Computed properties of Li2NaTaS4 (P-42m)

Li2NaTaS4 was modelled from Li2AgTaS4 (Cmm2; itself a constructed crystal) by replacing Ag by Na.

The geometry is from HSE06 (our DFT code, 420 eV cutoff) under symmetry constraints. Single-point runs followed with G0W0@r2SCAN (VASP). Values from r2SCAN (our DFT code) follow a separate relaxation.

Computing times, on virtual CPUs of a shared Intel Xeon server
Method | k-points | One run
HSE06 (our DFT code) | 4×4×4 | 2 min on 2 CPUs
r2SCAN (our DFT code) | 4×4×4 | 63 s on 1 CPU
MS2 (GPAW) | 4×4×4 | not given
TASK (VASP) | 4×4×4 | not given
Hartree-Fock (our DFT code) | 3×3×3 | 2.7 min on 1 CPU
G0W0@r2SCAN (VASP) | 2×2×3 | not given
HSE06+BSE (VASP) | 5×5×6 | not given
One run is the wall time to compute the 8-atom cell from scratch, at fixed geometry with those k-points, plus any analysis of its bands, orbitals and charges, which differs between methods. Semilocal runs correct the energies, forces and stresses of Hartree-Fock (our DFT code) for a coarse k-mesh, and a single run's time leaves them out. The time of a method with +BSE in its name includes its semilocal bands and screening, but not the run whose gap it borrows.

The G0W0@r2SCAN gap is rough, as its basis and k-mesh aren't fully converged. The formation energy's elemental references include the S8 molecule.

The crystal is tetragonal (P-42m). Its primitive cell in POSCAR format:
Li2NaTaS4
1.0
4.3133 -4.3133 0
4.3133 4.3133 0
0 0 6.8909
Li S Na Ta
2 4 1 1
Direct
0 0.5 0.9977
0.5 0 0.9977
0.2176 0.2176 0.1824
0.7824 0.7824 0.1824
0.7824 0.2176 0.813
0.2176 0.7824 0.813
0 0 0.4977
0 0 0.9977

Band gap (eV): HSE06 gives 4.16, G0W0@r2SCAN gives 5.81, r2SCAN gives 3.48
Formation energy (eV/atom): HSE06 gives −1.288, r2SCAN gives −1.342
Volume per atom (Å³): HSE06 gives 32.05, r2SCAN gives 31.76
Harmonic-mean electron mass (m_e): r2SCAN gives 1.593

In HSE06 the gap is indirect. Hartree-Fock typically makes a semiconductor's gap 5.9 eV too wide. Hartree-Fock in our DFT code disagrees on the band gap, giving 10.27 eV. LDA+SOC in our DFT code disagrees on the volume per atom, giving 29.07 Å³. mBJ in the program VASP has no result, as it failed a test of convergence. Excitons were added by the Bethe-Salpeter equation (HSE06+BSE, in VASP), on r2SCAN bands moved rigidly to the gap of HSE06. In tests, such excitons' binding energies lay 10 to 90% above those of published calculations. The ions are held still. In a polar crystal their screening weakens the real binding, at times severalfold if it is well under 1 eV. HSE06's gap is often 1 to 3 eV too narrow in a wide-gap crystal, and about 1 eV in a thin film, which puts the excitons too low by as much, and an index up to 15% too high. In HSE06+BSE, the lowest direct exciton's binding energy is 2.21 eV and the lowest bright exciton's energy is 2.44 eV. The binding energy counts from the smallest direct gap, and that exciton is dark or weak.

At 0 K, HSE06 finds no imaginary vibration at the zone centre, though the machine-learned potential MACE-MPA-0 finds a vibration that is very soft or unstable.